Relaxed structures: Imma Ca3GeO(110) on Pnma SrY2O4(100)

2 cells of Ca3GeO(110) on 2 of SrY2O4(100), with [001] along [010]; the film is strained by +3.4% and +2.1% in the plane and −1.2% along its normal. The learned potential PET-MAD placed the film on the substrate, for up to three pairs of terminations. DFT then relaxed up to 6 Å on each side of the interface, with the rest of the substrate held and the rest of the film rigid, and the same atoms of each slab alone.

The interface (54 Ca, 18 Ge, 82 O, 16 Sr and 32 Y atoms), relaxed in r2SCAN+rVV10:
202
Lattice="6.8076 0 0 0 11.8885 0 0 0 57.6" pbc="T T F"
Sr 2.556 1.918 6.59
Sr 5.96 1.918 6.59
O 0.852 3.631 6.828
O 4.256 3.631 6.828
O 0.85 0.224 7.493
O 4.254 0.224 7.493
Y 2.552 4.655 8.048
Y 5.955 4.655 8.048
O 2.553 6.804 8.205
O 5.957 6.804 8.205
Y 2.554 10.604 8.212
Y 5.958 10.604 8.212
O 0.852 9.457 8.829
O 4.256 9.457 8.829
O 2.553 2.528 9.026
O 5.957 2.528 9.026
Y 0.852 7.282 9.489
Y 4.255 7.282 9.489
O 0.851 4.969 9.621
O 4.255 4.969 9.621
Y 0.852 1.358 9.683
Y 4.256 1.358 9.683
O 2.551 11.655 10.098
O 5.955 11.655 10.098
O 2.553 8.057 11.004
O 5.957 8.057 11.004
Sr 2.554 4.231 11.37
Sr 5.958 4.231 11.37
Sr 0.851 10.018 11.378
Sr 4.255 10.018 11.378
O 0.851 2.064 11.767
O 4.255 2.064 11.767
O 0.851 5.712 12.618
O 4.255 5.712 12.618
Y 2.553 1.329 13.108
Y 5.957 1.329 13.108
Y 2.553 7.259 13.114
Y 5.957 7.259 13.114
O 2.553 10.966 13.136
O 5.957 10.966 13.136
O 0.851 8.517 13.738
O 4.255 8.517 13.738
O 2.553 3.371 14.035
O 5.957 3.371 14.035
O 0.851 0.922 14.637
O 4.255 0.922 14.637
Y 0.851 4.63 14.659
Y 4.255 4.63 14.659
Y 0.851 10.559 14.665
Y 4.255 10.559 14.665
O 2.553 6.177 15.155
O 5.957 6.177 15.155
O 2.553 9.801 16.008
O 5.957 9.801 16.008
Sr 2.553 1.783 16.417
Sr 5.957 1.783 16.417
Sr 0.851 7.727 16.371
Sr 4.255 7.727 16.371
O 0.851 3.857 16.78
O 4.255 3.857 16.78
O 0.851 0.233 17.633
O 4.255 0.233 17.633
Y 2.553 4.615 18.123
Y 5.957 4.615 18.123
Y 2.553 10.574 18.129
Y 5.957 10.574 18.129
O 2.553 6.867 18.151
O 5.957 6.867 18.151
O 0.851 9.315 18.753
O 4.255 9.315 18.753
O 2.553 2.573 19.05
O 5.957 2.573 19.05
Y 0.851 1.315 19.674
Y 4.255 1.315 19.674
O 0.851 5.022 19.652
O 4.255 5.022 19.652
Y 0.851 7.273 19.68
Y 4.255 7.273 19.68
O 2.553 11.656 20.17
O 5.957 11.656 20.17
O 2.563 8.002 21.008
O 5.953 7.996 21.056
Sr 0.871 10.126 21.35
Sr 4.243 10.135 21.334
Sr 2.556 4.096 21.406
Sr 5.955 4.161 21.431
O 4.243 2.055 21.848
O 0.835 2.077 21.854
O 0.799 5.684 22.708
O 4.338 5.656 22.763
Y 5.948 1.319 23.133
Y 2.561 7.2 23.102
Y 5.989 7.261 23.146
O 2.572 11.019 23.118
O 5.953 10.972 23.068
Y 2.548 1.389 23.394
O 0.904 8.507 23.684
O 2.575 3.554 23.815
O 4.243 8.448 23.753
O 5.916 3.332 24.28
Y 0.843 10.549 24.598
Y 4.299 10.514 24.588
O 0.759 0.842 24.705
Y 0.9 4.571 24.717
Y 4.184 4.626 24.746
O 4.285 0.847 24.863
O 2.602 6.293 25.172
O 5.987 6.162 25.5
O 5.961 9.664 25.876
O 2.605 10.039 25.983
Ca 6.026 1.692 26.302
Sr 4.274 7.834 26.258
Sr 1.026 8.077 26.361
Ca 2.861 0.383 27.098
Ge 1.703 3.3 27.32
Ca 6.54 5.425 27.692
O 4.933 1.135 28.255
O 1.33 7.126 28.532
Ca 0.125 2.287 29.587
Ca 3.548 2.362 29.613
Ca 2.108 5.279 29.636
Ca 5.31 11.277 29.598
Ge 1.692 11.198 29.839
Ca 3.044 8.415 29.878
Ca 6.704 7.992 30.02
Ge 4.999 5.47 30.052
O 5.017 9.297 31.033
O 1.74 3.345 31.086
Ca 0.06 4.534 32.299
Ca 1.52 1.41 32.386
Ge 5.139 1.402 32.382
Ca 0.069 10.191 32.444
Ca 3.486 10.546 32.352
Ca 3.444 4.178 32.497
Ge 1.676 7.355 32.502
Ca 4.789 7.378 32.52
O 5.114 5.366 33.769
O 1.71 11.31 33.769
Ca 3.36 0.632 35.022
Ca 6.764 6.577 35.022
Ge 1.716 3.385 35.105
Ca 5.406 3.403 35.122
Ca 2.002 9.347 35.122
Ge 5.12 9.33 35.105
Ca 6.757 0.218 35.169
Ca 3.353 6.162 35.169
O 5.114 1.404 36.447
O 1.711 7.348 36.447
Ca 3.467 2.593 37.715
Ca 0.063 8.537 37.715
Ca 1.417 5.353 37.77
Ge 5.112 5.362 37.783
Ge 1.709 11.306 37.783
Ca 4.821 11.297 37.77
Ca 0.064 2.171 37.861
Ca 3.468 8.115 37.861
O 1.71 3.386 39.124
O 5.114 9.33 39.124
Ca 3.36 4.597 40.377
Ca 6.764 10.541 40.377
Ca 2.002 1.423 40.477
Ge 5.12 1.405 40.46
Ca 6.757 4.183 40.524
Ge 1.716 7.35 40.46
Ca 5.406 7.367 40.477
Ca 3.353 10.127 40.524
O 5.114 5.368 41.802
O 1.711 11.312 41.802
Ca 0.063 0.613 43.07
Ge 1.709 3.382 43.138
Ca 4.821 3.373 43.125
Ca 3.467 6.557 43.07
Ca 1.417 9.317 43.125
Ge 5.112 9.326 43.138
Ca 3.468 0.191 43.216
Ca 0.064 6.135 43.216
O 5.114 1.406 44.479
O 1.71 7.35 44.479
Ca 6.764 2.617 45.732
Ca 3.36 8.561 45.732
Ge 5.083 5.372 45.751
Ge 1.712 11.328 45.764
Ca 5.471 11.322 45.778
Ca 3.365 2.234 45.93
Ca 2.03 5.39 45.874
Ca 6.743 8.129 45.919
O 5.112 9.359 47.069
O 1.711 3.38 47.258
Ca 3.463 10.581 48.163
Ca 6.758 4.636 48.313
Ge 5.138 1.498 48.355
Ge 1.586 7.318 48.487
Ca 4.647 7.444 48.523
Ca 1.43 1.283 48.56
Ca 3.569 4.287 48.737
Ca 0.003 10.171 48.687
O 5.192 5.525 49.615
O 2.075 11.278 49.792
Ca 4.139 0.195 50.828
Ca 6.297 6.713 51.033
Ca 2.162 9.312 50.953
Ge 5.131 9.364 50.958

The strained slab of Imma Ca3GeO(110) alone (54 Ca, 18 Ge and 18 O atoms), relaxed in r2SCAN+rVV10:
90
Lattice="6.8076 0 0 0 11.8885 0 0 0 38.4" pbc="T T F"
Ge 1.717 3.348 7.337
Ca 4.704 3.398 7.338
Ca 0.543 6 7.29
Ca 2.725 0.629 7.511
O 4.758 1.433 8.528
O 1.633 7.182 8.714
Ca 0.046 2.494 9.608
Ca 3.263 8.411 9.596
Ca 2.165 5.286 9.824
Ge 5.257 5.372 9.813
Ca 5.363 11.428 9.766
Ca 0.072 8.056 10.011
Ge 1.689 11.217 9.957
Ca 3.427 2.226 10.148
O 5.097 9.32 11.041
O 1.715 3.349 11.258
Ca 0.036 4.545 12.381
Ca 3.439 10.442 12.393
Ca 1.383 1.386 12.538
Ge 5.122 1.362 12.545
Ca 4.804 7.324 12.454
Ge 1.734 7.323 12.562
Ca 0.034 10.118 12.56
Ca 3.396 4.181 12.689
O 5.106 5.345 13.844
O 1.702 11.289 13.844
Ca 3.352 0.611 15.097
Ca 6.756 6.555 15.097
Ca 6.749 0.197 15.244
Ge 1.708 3.364 15.18
Ca 5.398 3.381 15.197
Ca 3.345 6.141 15.244
Ca 1.994 9.325 15.197
Ge 5.111 9.308 15.18
O 5.106 1.382 16.521
O 1.703 7.327 16.521
Ca 3.459 2.571 17.79
Ca 1.409 5.331 17.845
Ca 0.055 8.516 17.79
Ca 4.813 11.275 17.845
Ca 0.056 2.15 17.936
Ge 5.104 5.341 17.858
Ca 3.46 8.094 17.936
Ge 1.701 11.285 17.858
O 1.702 3.365 19.199
O 5.106 9.309 19.199
Ge 5.111 1.384 20.535
Ca 3.352 4.575 20.452
Ge 1.708 7.328 20.535
Ca 6.756 10.52 20.452
Ca 1.994 1.401 20.552
Ca 6.749 4.161 20.599
Ca 5.398 7.346 20.552
Ca 3.345 10.105 20.599
O 5.106 5.346 21.877
O 1.703 11.291 21.877
Ca 0.055 0.591 23.145
Ca 3.459 6.536 23.145
Ge 1.701 3.361 23.213
Ca 4.813 3.351 23.2
Ca 1.409 9.295 23.2
Ge 5.104 9.305 23.213
Ca 3.46 0.17 23.291
Ca 0.056 6.114 23.291
O 5.106 1.385 24.554
O 1.702 7.329 24.554
Ca 6.756 2.595 25.807
Ge 5.075 5.35 25.826
Ca 3.352 8.54 25.807
Ge 1.704 11.306 25.839
Ca 2.022 5.368 25.949
Ca 5.463 11.301 25.853
Ca 3.357 2.213 26.005
Ca 6.735 8.108 25.994
O 5.104 9.337 27.144
O 1.703 3.359 27.333
Ca 3.455 10.559 28.238
Ge 5.13 1.477 28.43
Ca 6.75 4.615 28.388
Ca 1.422 1.261 28.635
Ge 1.578 7.297 28.561
Ca 4.639 7.422 28.598
Ca 3.561 4.266 28.812
Ca 6.803 10.15 28.762
O 5.184 5.504 29.691
O 2.067 11.256 29.867
Ca 4.131 0.173 30.902
Ca 2.154 9.291 31.028
Ge 5.123 9.342 31.033
Ca 6.289 6.692 31.108

The interface (54 Ca, 18 Ge, 82 O, 16 Sr and 32 Y atoms), relaxed in r2SCAN+rVV10:
202
Lattice="6.8076 0 0 0 11.8885 0 0 0 57.6" pbc="T T F"
Sr 2.556 1.918 6.593
Sr 5.96 1.918 6.593
O 0.852 3.631 6.832
O 4.256 3.631 6.832
O 0.85 0.224 7.497
O 4.254 0.224 7.497
Y 2.552 4.655 8.052
Y 5.955 4.655 8.052
O 2.553 6.804 8.209
O 5.957 6.804 8.209
Y 2.554 10.604 8.216
Y 5.958 10.604 8.216
O 0.852 9.457 8.832
O 4.256 9.457 8.832
O 2.553 2.528 9.029
O 5.957 2.528 9.029
Y 0.852 7.282 9.492
Y 4.255 7.282 9.492
O 0.851 4.969 9.625
O 4.255 4.969 9.625
Y 0.852 1.358 9.687
Y 4.256 1.358 9.687
O 2.551 11.655 10.102
O 5.955 11.655 10.102
O 2.553 8.057 11.008
O 5.957 8.057 11.008
Sr 2.554 4.231 11.373
Sr 5.958 4.231 11.373
Sr 0.851 10.018 11.382
Sr 4.255 10.018 11.382
O 0.851 2.064 11.771
O 4.255 2.064 11.771
O 0.851 5.712 12.621
O 4.255 5.712 12.621
Y 2.553 1.329 13.111
Y 5.957 1.329 13.111
Y 2.553 7.259 13.118
Y 5.957 7.259 13.118
O 2.553 10.966 13.139
O 5.957 10.966 13.139
O 0.851 8.517 13.741
O 4.255 8.517 13.741
O 2.553 3.371 14.039
O 5.957 3.371 14.039
O 0.851 0.922 14.641
O 4.255 0.922 14.641
Y 0.851 4.63 14.662
Y 4.255 4.63 14.662
Y 0.851 10.559 14.668
Y 4.255 10.559 14.668
O 2.553 6.177 15.159
O 5.957 6.177 15.159
O 2.553 9.801 16.012
O 5.957 9.801 16.012
Sr 2.553 1.783 16.42
Sr 5.957 1.783 16.42
Sr 0.851 7.727 16.375
Sr 4.255 7.727 16.375
O 0.851 3.857 16.783
O 4.255 3.857 16.783
O 0.851 0.233 17.637
O 4.255 0.233 17.637
Y 2.553 4.615 18.127
Y 5.957 4.615 18.127
Y 2.553 10.574 18.133
Y 5.957 10.574 18.133
O 2.553 6.867 18.154
O 5.957 6.867 18.154
O 0.851 9.315 18.756
O 4.255 9.315 18.756
O 2.553 2.573 19.054
O 5.957 2.573 19.054
Y 0.851 1.315 19.677
Y 4.255 1.315 19.677
O 0.851 5.022 19.656
O 4.255 5.022 19.656
Y 0.851 7.273 19.683
Y 4.255 7.273 19.683
O 2.553 11.656 20.174
O 5.957 11.656 20.174
O 2.558 8.05 21.021
O 5.952 8.052 21.012
Sr 2.567 4.071 21.394
Sr 5.949 4.066 21.394
Sr 0.849 10.163 21.4
Sr 4.254 10.178 21.408
O 0.854 2.095 21.804
O 4.261 2.083 21.797
O 0.86 5.726 22.613
O 4.25 5.716 22.692
Y 2.552 7.281 23.076
Y 5.946 7.287 23.079
O 2.545 10.904 23.22
O 5.968 10.9 23.228
Y 2.561 1.348 23.31
Y 5.961 1.341 23.32
O 0.852 8.498 23.785
O 4.245 8.477 23.836
O 2.578 3.508 23.94
O 5.949 3.502 23.936
Y 0.857 4.66 24.498
O 4.256 0.847 24.576
O 0.864 0.861 24.649
Y 4.274 4.633 24.633
Y 0.868 10.61 24.722
Y 4.255 10.613 24.765
O 5.999 6.183 25.098
O 2.511 6.166 25.175
Sr 4.179 7.641 26.162
Sr 0.787 7.757 26.158
O 2.554 9.825 26.225
O 5.917 9.797 26.262
O 4.675 5.791 27.737
Ca 6.051 10.7 28.304
Ca 2.77 10.098 28.45
Ca 6.108 4.354 28.579
Ca 1.643 1.669 28.679
Ca 2.883 4.984 28.672
Ge 4.699 1.663 28.763
Ge 1.344 7.539 29.117
Ca 5.149 7.323 29.211
O 1.298 3.597 29.897
O 4.691 9.561 29.86
Ge 1.319 11.607 31.211
Ca 4.446 11.625 31.182
Ca 6.507 2.458 31.294
Ca 3.121 2.88 31.386
Ca 1.04 5.611 31.382
Ca 3.127 8.459 31.395
Ca 6.61 8.975 31.404
Ge 4.723 5.527 31.503
O 4.731 1.647 32.689
O 1.343 7.647 32.758
Ca 6.373 0.457 33.944
Ca 2.97 6.401 33.944
Ge 1.326 3.648 34.027
Ca 5.016 3.631 34.044
Ca 1.612 9.575 34.044
Ge 4.729 9.592 34.027
Ca 2.963 0.871 34.09
Ca 6.367 6.815 34.09
O 4.724 5.63 35.368
O 1.32 11.574 35.368
Ca 3.077 4.441 36.637
Ca 6.481 10.385 36.637
Ca 1.027 1.681 36.691
Ge 4.722 1.671 36.705
Ge 1.318 7.615 36.705
Ca 4.431 7.625 36.691
Ca 6.481 4.862 36.783
Ca 3.078 10.806 36.783
O 1.32 3.647 38.046
O 4.723 9.592 38.046
Ca 2.97 2.437 39.299
Ca 6.373 8.381 39.299
Ca 6.367 2.851 39.446
Ca 1.612 5.611 39.399
Ge 4.729 5.628 39.382
Ca 2.963 8.795 39.446
Ge 1.326 11.572 39.382
Ca 5.016 11.555 39.399
O 4.724 1.665 40.723
O 1.32 7.61 40.723
Ca 3.077 0.476 41.992
Ca 4.431 3.661 42.046
Ca 6.481 6.421 41.992
Ca 1.027 9.605 42.046
Ca 6.481 0.898 42.138
Ge 1.318 3.651 42.06
Ca 3.078 6.842 42.138
Ge 4.722 9.595 42.06
O 4.723 5.627 43.401
O 1.32 11.572 43.401
Ge 4.729 1.664 44.737
Ca 6.373 4.417 44.654
Ge 1.326 7.608 44.737
Ca 2.97 10.361 44.654
Ca 1.612 1.646 44.754
Ca 2.963 4.831 44.801
Ca 5.016 7.591 44.754
Ca 6.367 10.775 44.801
O 1.334 3.636 46.037
O 4.726 9.601 46.034
Ca 1.027 5.644 47.319
Ca 3.11 8.437 47.333
Ge 1.308 11.589 47.348
Ca 6.571 2.374 47.415
Ca 3.126 2.926 47.446
Ge 4.745 5.586 47.399
Ca 6.539 8.895 47.476
Ca 4.368 11.579 47.471
O 1.35 7.625 48.766
O 4.661 1.666 48.926
Ca 3.018 6.476 49.833
Ge 1.307 3.968 49.91
Ge 4.709 9.255 49.892
Ca 5.107 3.589 50
Ca 6.442 6.815 49.991
Ca 2.408 1.179 50.161
Ca 1.761 9.79 50.172
Ca 6.036 0.012 50.283
O 1.167 11.628 51.021

The strained slab of Imma Ca3GeO(110) alone (54 Ca, 18 Ge and 18 O atoms), relaxed in r2SCAN+rVV10:
90
Lattice="6.8076 0 0 0 11.8885 0 0 0 38.4" pbc="T T F"
O 4.583 5.573 7.552
Ca 2.638 5.292 8.262
Ca 5.827 4.131 8.405
Ca 5.178 7.408 8.408
Ca 1.718 1.743 8.573
Ca 3.053 10.367 8.575
Ge 4.72 1.342 8.661
Ge 1.315 7.951 8.698
Ca 6.421 10.724 8.72
O 1.273 3.662 9.649
O 4.77 9.575 9.814
Ca 6.541 2.43 11.14
Ca 0.981 5.626 11.087
Ca 3.153 8.319 11.113
Ge 1.36 11.625 11.141
Ca 3.168 2.962 11.184
Ge 4.731 5.605 11.23
Ca 4.46 11.561 11.247
Ca 6.524 8.766 11.254
O 4.756 1.667 12.53
O 1.34 7.601 12.532
Ca 6.388 0.457 13.762
Ge 1.34 3.648 13.845
Ca 2.984 6.401 13.762
Ge 4.744 9.592 13.845
Ca 2.978 0.871 13.909
Ca 5.031 3.631 13.862
Ca 6.381 6.815 13.909
Ca 1.627 9.575 13.862
O 4.739 5.63 15.187
O 1.335 11.574 15.187
Ca 1.041 1.681 16.51
Ge 4.737 1.671 16.523
Ca 3.091 4.441 16.455
Ge 1.333 7.616 16.523
Ca 4.445 7.625 16.51
Ca 6.495 10.385 16.455
Ca 6.496 4.862 16.601
Ca 3.092 10.807 16.601
O 1.334 3.648 17.864
O 4.738 9.592 17.864
Ca 2.984 2.437 19.117
Ca 6.388 8.381 19.117
Ca 1.627 5.611 19.218
Ge 4.744 5.628 19.2
Ge 1.34 11.572 19.2
Ca 5.031 11.555 19.218
Ca 6.381 2.851 19.264
Ca 2.978 8.795 19.264
O 4.739 1.666 20.542
O 1.335 7.61 20.542
Ca 3.091 0.476 21.811
Ca 6.495 6.421 21.811
Ge 1.333 3.651 21.878
Ca 4.445 3.661 21.865
Ca 1.041 9.605 21.865
Ge 4.737 9.596 21.878
Ca 6.496 0.898 21.956
Ca 3.092 6.842 21.956
O 4.738 5.628 23.219
O 1.334 11.572 23.219
Ca 6.388 4.417 24.472
Ca 2.984 10.361 24.472
Ca 1.627 1.647 24.573
Ge 4.744 1.664 24.555
Ca 2.978 4.831 24.619
Ge 1.34 7.608 24.555
Ca 5.031 7.591 24.573
Ca 6.381 10.775 24.619
O 1.349 3.637 25.855
O 4.74 9.601 25.853
Ca 1.042 5.644 27.137
Ca 6.585 2.374 27.234
Ge 4.76 5.586 27.217
Ca 3.124 8.437 27.151
Ge 1.323 11.589 27.166
Ca 3.14 2.927 27.265
Ca 6.554 8.895 27.294
Ca 4.382 11.579 27.289
O 1.364 7.625 28.584
O 4.675 1.667 28.744
Ge 1.322 3.969 29.729
Ca 3.032 6.476 29.651
Ge 4.724 9.255 29.711
Ca 5.121 3.59 29.818
Ca 6.457 6.815 29.809
Ca 2.423 1.179 29.98
Ca 1.776 9.791 29.99
Ca 6.05 0.012 30.101
O 1.181 11.628 30.839
